Relaxed structures from a DFT study of B on Si's site next to Sb on Si's site in Si (Fd-3m)

They can include metastable forms, forms that only their symmetry keeps from distorting, and reference structures, such as a clean host or a free molecule. Many lattices were held, and may come from another functional. Learned potentials proposed many of the starting structures, and made any amorphous part.

A supercell with the defect (1 B, 1 Sb and 62 Si atoms), relaxed in r2SCAN:
64
Lattice="10.8884 0 0 0 0 10.8885 0 -10.8885 0" pbc="T T T"
Si 6.018 -10.315 0.525
Sb 3.547 -1.898 0.535
Si 0.667 -10.175 0.666
Si 3.406 -7.492 0.679
Si 8.832 -7.501 0.674
Si 0.666 -4.779 0.695
Si 6.158 -4.777 0.666
Si 8.841 -2.038 0.679
Si 4.784 -8.883 1.984
Si 10.199 -8.835 2.038
Si 2.046 -6.134 2.039
Si 7.497 -6.134 2.038
Si 10.199 -3.399 2.039
Si 7.449 -0.66 1.984
Si 4.85 -3.473 2.11
Si 1.972 -0.594 2.11
Si 3.417 -10.176 3.415
Si 8.827 -10.208 3.381
Si 0.678 -7.487 3.406
Si 6.124 -7.506 3.381
Si 3.389 -4.78 3.419
Si 8.845 -4.767 3.406
Si 0.665 -2.055 3.419
Si 6.156 -2.027 3.415
Si 2.043 -8.839 4.773
Si 7.488 -8.845 4.757
Si 4.773 -6.136 4.773
Si 10.209 -6.123 4.763
Si 2.044 -3.4 4.773
Si 7.493 -3.401 4.773
Si 4.767 -0.677 4.763
Si 10.196 -0.672 4.773
Si 0.701 -10.212 6.145
Si 6.13 -10.203 6.127
Si 3.409 -7.505 6.139
Si 8.847 -7.485 6.126
Si 0.677 -4.767 6.128
Si 6.12 -4.743 6.145
Si 3.404 -2.04 6.129
Si 8.828 -2.036 6.139
Si 4.763 -8.869 7.508
Si 10.216 -8.846 7.485
Si 2.046 -6.136 7.475
Si 7.487 -6.117 7.485
Si 10.197 -3.398 7.475
Si 4.782 -3.344 7.522
Si 2.1 -0.663 7.522
Si 7.464 -0.682 7.508
Si 8.844 -10.202 8.842
Si 0.702 -7.506 8.85
Si 6.131 -7.489 8.842
Si 3.418 -4.778 8.814
Si 8.827 -4.742 8.849
Si 0.666 -2.026 8.814
Si 3.558 -10.316 8.955
Si 6.017 -1.886 8.954
Si 1.971 -3.473 10.119
B 4.889 -0.556 10.083
Si 2.1 -8.883 10.189
Si 7.465 -8.868 10.21
Si 4.768 -6.125 10.205
Si 10.199 -6.133 10.199
Si 7.45 -3.344 10.189
Si 10.207 -0.676 10.205

A supercell with the defect (1 B, 1 Sb and 62 Si atoms), relaxed in HSE06:
64
Lattice="10.8884 0 0 0 0 10.8885 0 -10.8885 0" pbc="T T T"
Si 6.015 -10.318 0.525
Sb 3.546 -1.898 0.536
Si 0.667 -10.175 0.665
Si 3.406 -7.492 0.679
Si 8.832 -7.501 0.674
Si 0.666 -4.778 0.695
Si 6.158 -4.777 0.665
Si 8.84 -2.039 0.679
Si 4.784 -8.884 1.983
Si 10.199 -8.835 2.038
Si 2.046 -6.134 2.038
Si 7.498 -6.133 2.038
Si 10.199 -3.398 2.038
Si 7.449 -0.66 1.983
Si 4.85 -3.47 2.108
Si 1.974 -0.594 2.108
Si 3.418 -10.176 3.415
Si 8.827 -10.209 3.381
Si 0.678 -7.488 3.406
Si 6.124 -7.506 3.381
Si 3.39 -4.779 3.418
Si 8.845 -4.766 3.406
Si 0.665 -2.055 3.418
Si 6.156 -2.027 3.415
Si 2.044 -8.839 4.773
Si 7.488 -8.844 4.756
Si 4.773 -6.135 4.773
Si 10.21 -6.123 4.763
Si 2.044 -3.4 4.772
Si 7.494 -3.4 4.773
Si 4.767 -0.677 4.764
Si 10.197 -0.671 4.773
Si 0.701 -10.213 6.146
Si 6.13 -10.203 6.128
Si 3.409 -7.504 6.14
Si 8.847 -7.485 6.125
Si 0.677 -4.767 6.128
Si 6.12 -4.743 6.146
Si 3.404 -2.04 6.13
Si 8.829 -2.035 6.14
Si 4.762 -8.87 7.508
Si 10.216 -8.845 7.484
Si 2.046 -6.135 7.475
Si 7.487 -6.117 7.484
Si 10.198 -3.398 7.475
Si 4.782 -3.343 7.523
Si 2.101 -0.663 7.523
Si 7.463 -0.682 7.508
Si 8.843 -10.202 8.842
Si 0.702 -7.506 8.85
Si 6.13 -7.489 8.842
Si 3.418 -4.778 8.815
Si 8.827 -4.742 8.85
Si 0.666 -2.026 8.815
Si 3.56 -10.319 8.957
Si 6.014 -1.885 8.957
Si 1.973 -3.471 10.12
B 4.885 -0.559 10.088
Si 2.101 -8.884 10.188
Si 7.464 -8.869 10.21
Si 4.768 -6.126 10.204
Si 10.2 -6.133 10.199
Si 7.449 -3.343 10.188
Si 10.207 -0.676 10.204

A supercell with the defect (1 B, 1 Sb and 62 Si atoms), relaxed in PBEsol:
64
Lattice="10.8884 0 0 0 0 10.8885 0 -10.8885 0" pbc="T T T"
Si 6.011 -10.322 0.521
Sb 3.553 -1.891 0.528
Si 0.668 -10.172 0.663
Si 3.406 -7.492 0.678
Si 8.831 -7.501 0.674
Si 0.665 -4.779 0.697
Si 6.16 -4.776 0.664
Si 8.841 -2.038 0.678
Si 4.786 -8.885 1.981
Si 10.199 -8.836 2.039
Si 2.045 -6.135 2.039
Si 7.497 -6.134 2.039
Si 10.197 -3.399 2.039
Si 7.448 -0.658 1.981
Si 4.851 -3.472 2.109
Si 1.972 -0.593 2.109
Si 3.419 -10.175 3.414
Si 8.826 -10.209 3.38
Si 0.678 -7.488 3.407
Si 6.123 -7.507 3.38
Si 3.388 -4.779 3.419
Si 8.844 -4.767 3.407
Si 0.665 -2.056 3.418
Si 6.158 -2.025 3.414
Si 2.043 -8.841 4.773
Si 7.488 -8.845 4.757
Si 4.773 -6.136 4.773
Si 10.209 -6.124 4.763
Si 2.044 -3.401 4.774
Si 7.492 -3.402 4.773
Si 4.768 -0.677 4.763
Si 10.197 -0.671 4.773
Si 0.702 -10.214 6.148
Si 6.13 -10.203 6.129
Si 3.408 -7.505 6.139
Si 8.847 -7.486 6.126
Si 0.677 -4.767 6.129
Si 6.119 -4.742 6.148
Si 3.405 -2.039 6.129
Si 8.828 -2.036 6.139
Si 4.759 -8.871 7.51
Si 10.216 -8.846 7.485
Si 2.046 -6.136 7.475
Si 7.487 -6.117 7.485
Si 10.197 -3.398 7.475
Si 4.784 -3.339 7.525
Si 2.105 -0.66 7.525
Si 7.462 -0.685 7.509
Si 8.842 -10.202 8.842
Si 0.703 -7.507 8.85
Si 6.13 -7.49 8.842
Si 3.42 -4.778 8.812
Si 8.826 -4.741 8.85
Si 0.667 -2.024 8.812
Si 3.564 -10.322 8.961
Si 6.011 -1.881 8.961
Si 1.971 -3.473 10.118
B 4.888 -0.556 10.084
Si 2.104 -8.885 10.186
Si 7.462 -8.871 10.214
Si 4.768 -6.125 10.205
Si 10.199 -6.133 10.199
Si 7.448 -3.341 10.186
Si 10.208 -0.676 10.204

A supercell with the defect (1 B, 1 Sb and 62 Si atoms), relaxed in RPBE:
64
Lattice="10.8884 0 0 0 0 10.8885 0 -10.8885 0" pbc="T T T"
Si 6.015 -10.317 0.524
Sb 3.551 -1.893 0.53
Si 0.667 -10.173 0.664
Si 3.406 -7.492 0.678
Si 8.832 -7.5 0.674
Si 0.665 -4.78 0.697
Si 6.16 -4.777 0.664
Si 8.841 -2.038 0.678
Si 4.786 -8.884 1.983
Si 10.199 -8.835 2.038
Si 2.046 -6.135 2.039
Si 7.497 -6.134 2.038
Si 10.197 -3.399 2.039
Si 7.449 -0.658 1.983
Si 4.852 -3.475 2.112
Si 1.97 -0.593 2.112
Si 3.419 -10.175 3.415
Si 8.827 -10.209 3.381
Si 0.678 -7.488 3.407
Si 6.124 -7.506 3.381
Si 3.388 -4.78 3.42
Si 8.844 -4.767 3.407
Si 0.664 -2.056 3.419
Si 6.158 -2.026 3.415
Si 2.043 -8.84 4.773
Si 7.488 -8.845 4.757
Si 4.773 -6.136 4.774
Si 10.209 -6.124 4.763
Si 2.043 -3.401 4.774
Si 7.493 -3.401 4.773
Si 4.767 -0.677 4.763
Si 10.197 -0.671 4.774
Si 0.701 -10.213 6.146
Si 6.13 -10.203 6.128
Si 3.409 -7.504 6.139
Si 8.847 -7.485 6.126
Si 0.677 -4.767 6.129
Si 6.119 -4.743 6.146
Si 3.404 -2.04 6.129
Si 8.828 -2.035 6.139
Si 4.761 -8.87 7.508
Si 10.216 -8.846 7.485
Si 2.046 -6.136 7.475
Si 7.487 -6.117 7.485
Si 10.197 -3.398 7.475
Si 4.783 -3.342 7.523
Si 2.102 -0.661 7.523
Si 7.463 -0.684 7.508
Si 8.843 -10.202 8.842
Si 6.13 -7.489 8.842
Si 3.419 -4.779 8.813
Si 8.827 -4.741 8.85
Si 0.665 -2.025 8.813
Si 0.703 -7.506 8.85
Si 3.561 -10.319 8.957
Si 6.014 -1.884 8.957
Si 1.969 -3.475 10.118
B 4.891 -0.553 10.081
Si 2.102 -8.884 10.186
Si 7.464 -8.869 10.212
Si 4.768 -6.126 10.205
Si 10.199 -6.133 10.199
Si 7.449 -3.342 10.186
Si 10.207 -0.676 10.205
